Relaxed surfaces of Hg3Te2Se (Imm2)

Miller indices refer to the conventional cell with roughly a = 4.6 Å, b = 13.8 Å, c = 6.5 Å. A slab's termination, or an adsorbate's site, needn't be the most stable one. Unless it was free, the lattice is the bulk crystal's, which may come from another functional.

A (130) slab with H added as an adsorbate (HHg18Se6Te12), relaxed in RPBE with the first 21 atoms held:
37
Lattice="6.6111 0 0 0 19.8853 0 0 0 24.2027" pbc="T T F"
Hg 2.043 17.321 3.371
Hg 0.12 6.67 7.249
Hg 0.051 19.815 7.256
Te 1.922 1.813 7.418
Te 4.854 4.797 7.447
Se 1.908 8.394 7.52
Se 4.914 18.043 7.536
Te 5.717 12.308 7.553
Te 1.117 14.297 7.57
Hg 0.151 9.859 9.112
Hg 3.456 19.802 9.112
Hg 3.32 6.627 9.194
Hg 0.014 16.57 9.194
Hg 0.151 3.396 9.277
Hg 3.456 13.338 9.277
Te 5.049 8.281 10.848
Te 1.744 18.223 10.848
Te 5.049 1.659 10.855
Se 1.77 4.97 10.851
Te 1.744 11.602 10.855
Se 5.076 14.912 10.851
Hg 3.883 3.94 12.271
Hg 3.299 16.245 12.395
Hg 6.303 19.53 12.447
Hg 0.348 6.774 12.455
Hg 6.571 13.194 12.501
Hg 3.37 9.937 12.594
Se 5.175 11.459 14.194
Te 2.409 7.694 14.348
Te 1.484 15.021 14.318
Te 4.455 5.785 14.363
Te 5.045 17.927 14.428
Hg 3.376 13.151 14.513
Hg 3.112 19.726 14.756
Se 1.255 1.549 14.877
H 0.549 0.754 15.91
Hg 4.826 2.659 18.892

A (130) slab with H added as an adsorbate (HHg18Se6Te12), relaxed in RPBE with the first 21 atoms held:
37
Lattice="6.6111 0 0 0 19.8853 0 0 0 24.2027" pbc="T T F"
Hg 2.043 17.321 3.371
Hg 0.12 6.67 7.249
Hg 0.051 19.815 7.256
Te 1.922 1.813 7.418
Te 4.854 4.797 7.447
Se 1.908 8.394 7.52
Se 4.914 18.043 7.536
Te 5.717 12.308 7.553
Te 1.117 14.297 7.57
Hg 0.151 9.859 9.112
Hg 3.456 19.802 9.112
Hg 3.32 6.627 9.194
Hg 0.014 16.57 9.194
Hg 0.151 3.396 9.277
Hg 3.456 13.338 9.277
Te 5.049 8.281 10.848
Te 1.744 18.223 10.848
Te 5.049 1.659 10.855
Se 1.77 4.97 10.851
Te 1.744 11.602 10.855
Se 5.076 14.912 10.851
Hg 2.877 2.914 12.231
Hg 3.881 10.487 12.294
Hg 0.528 6.863 12.435
Hg 0.173 13.442 12.489
Hg 3.487 16.457 12.451
Hg 6.579 19.776 12.594
Se 1.501 1.762 14.226
Se 5.324 11.544 14.262
Te 1.629 15.11 14.383
Te 5.165 18.039 14.43
Hg 3.261 0.009 14.554
Hg 3.518 13.245 14.589
Te 1.223 7.722 14.965
Te 3.225 5.986 15.678
H 2.215 4.83 16.371
Hg 5.697 2.898 18.38

A (130) slab with H added as an adsorbate (HHg18Se6Te12), relaxed in RPBE with the first 21 atoms held:
37
Lattice="6.6111 0 0 0 19.8853 0 0 0 24.2027" pbc="T T F"
Hg 2.043 17.321 3.371
Hg 0.12 6.67 7.249
Hg 0.051 19.815 7.256
Te 1.922 1.813 7.418
Te 4.854 4.797 7.447
Se 1.908 8.394 7.52
Se 4.914 18.043 7.536
Te 5.717 12.308 7.553
Te 1.117 14.297 7.57
Hg 0.151 9.859 9.112
Hg 3.456 19.802 9.112
Hg 3.32 6.627 9.194
Hg 0.014 16.57 9.194
Hg 0.151 3.396 9.277
Hg 3.456 13.338 9.277
Te 5.049 8.281 10.848
Te 1.744 18.223 10.848
Te 5.049 1.659 10.855
Se 1.77 4.97 10.851
Te 1.744 11.602 10.855
Se 5.076 14.912 10.851
Hg 0.508 13.769 12.22
Hg 2.835 9.43 12.409
Hg 3.655 16.64 12.444
Hg 3.35 3.404 12.496
Hg 0.048 6.439 12.478
Hg 0.135 0.093 12.607
Se 1.614 1.862 14.162
Te 4.421 5.491 14.294
Te 2.346 7.379 14.371
Te 1.66 15.168 14.386
Te 5.259 18.126 14.394
Hg 3.366 0.119 14.494
Hg 3.354 13.268 15.205
Se 5.005 11.538 15.964
H 3.918 10.588 16.3
Hg 5.469 2.664 18.493
